Relaxed structures: In0.1875Ga0.8125As/In0.5625Al0.4375As0.9375Sb0.0625 on InP(001)

Each layer is strained to the substrate's lattice, and an alloy is one quasirandom cell.

A superlattice of the two layers (Al10As47Ga20In18Sb), relaxed in r2SCAN:
96
Lattice="8.3226 0 0 0 8.3226 0 0 0 34.6654" pbc="T T T"
Ga 0.014 4.173 0.675
Ga 4.152 4.171 0.69
In 0.011 8.3 0.676
Ga 4.151 8.304 0.693
As 6.229 4.18 2.048
As 2.097 4.162 2.076
As 6.139 8.305 2.124
As 2.184 8.319 2.15
Ga 6.192 2.094 3.44
Ga 2.129 2.092 3.466
Ga 2.13 6.227 3.471
Ga 6.192 6.229 3.467
As 8.315 2.08 4.715
As 8.321 6.242 4.726
As 4.167 2.094 4.908
As 4.162 6.229 4.918
Ga 4.162 0.002 6.303
In 8.318 0.002 6.289
Ga 4.163 4.16 6.297
In 8.319 4.158 6.288
As 2.184 4.16 7.747
As 2.17 0.001 7.77
As 6.15 0 7.774
As 6.136 4.161 7.751
Ga 2.131 2.096 9.119
Ga 6.188 2.096 9.12
Ga 2.131 6.227 9.12
Ga 6.188 6.227 9.121
As 8.321 2.169 10.408
As 8.32 6.155 10.412
As 4.16 2.08 10.544
As 4.161 6.244 10.549
Ga 4.161 0.004 11.911
In 8.319 0.003 11.892
Ga 4.161 4.159 11.899
Ga 8.32 4.159 11.871
As 2.18 0.004 13.348
As 2.089 4.159 13.257
As 6.229 4.156 13.267
As 6.139 0.01 13.355
Ga 2.125 2.103 14.67
Ga 6.188 2.103 14.692
Ga 2.126 6.221 14.655
Ga 6.19 6.224 14.657
As 8.319 6.234 15.914
As 0.008 2.093 15.951
As 4.141 2.103 16.141
As 4.159 6.223 16.106
In 0.011 4.18 17.519
Al 4.154 4.18 17.516
In 0.019 8.309 17.484
Al 4.142 8.308 17.485
As 6.14 0.005 18.903
As 6.132 4.163 18.957
As 2.194 4.263 18.987
As 2.182 8.235 18.977
Al 2.123 6.247 20.44
In 2.124 2.092 20.461
In 6.181 2.061 20.514
In 6.186 6.268 20.51
As 0.127 6.226 21.866
As 0.014 2.11 21.989
As 4.012 6.328 22.005
As 4.126 2.009 22.132
In 0.138 8.295 23.476
Al 4.019 8.296 23.478
In 0.049 4.206 23.561
In 4.121 4.205 23.565
Sb 6.15 8.217 24.982
As 6.237 4.269 25.092
As 2.194 8.322 25.118
As 2.097 4.159 25.211
Al 2.133 2.062 26.528
Al 2.129 6.255 26.516
In 6.192 2.134 26.598
Al 6.2 6.172 26.602
As 0.024 6.244 27.81
As 0.13 2.072 27.926
As 4.138 6.234 28.007
As 4.026 2.077 28.12
In 0.071 4.197 29.437
Al 4.112 4.189 29.43
In 0.042 8.281 29.446
Al 4.125 8.284 29.451
As 6.143 4.162 30.79
As 6.147 8.316 30.842
As 2.207 4.279 30.966
As 2.184 8.199 30.98
In 2.129 2.09 32.412
In 6.189 2.1 32.395
In 6.195 6.216 32.408
Al 2.132 6.224 32.459
As 0.087 6.139 33.837
As 8.316 2.177 33.912
As 4.164 2.076 34.045
As 4.08 6.238 33.973
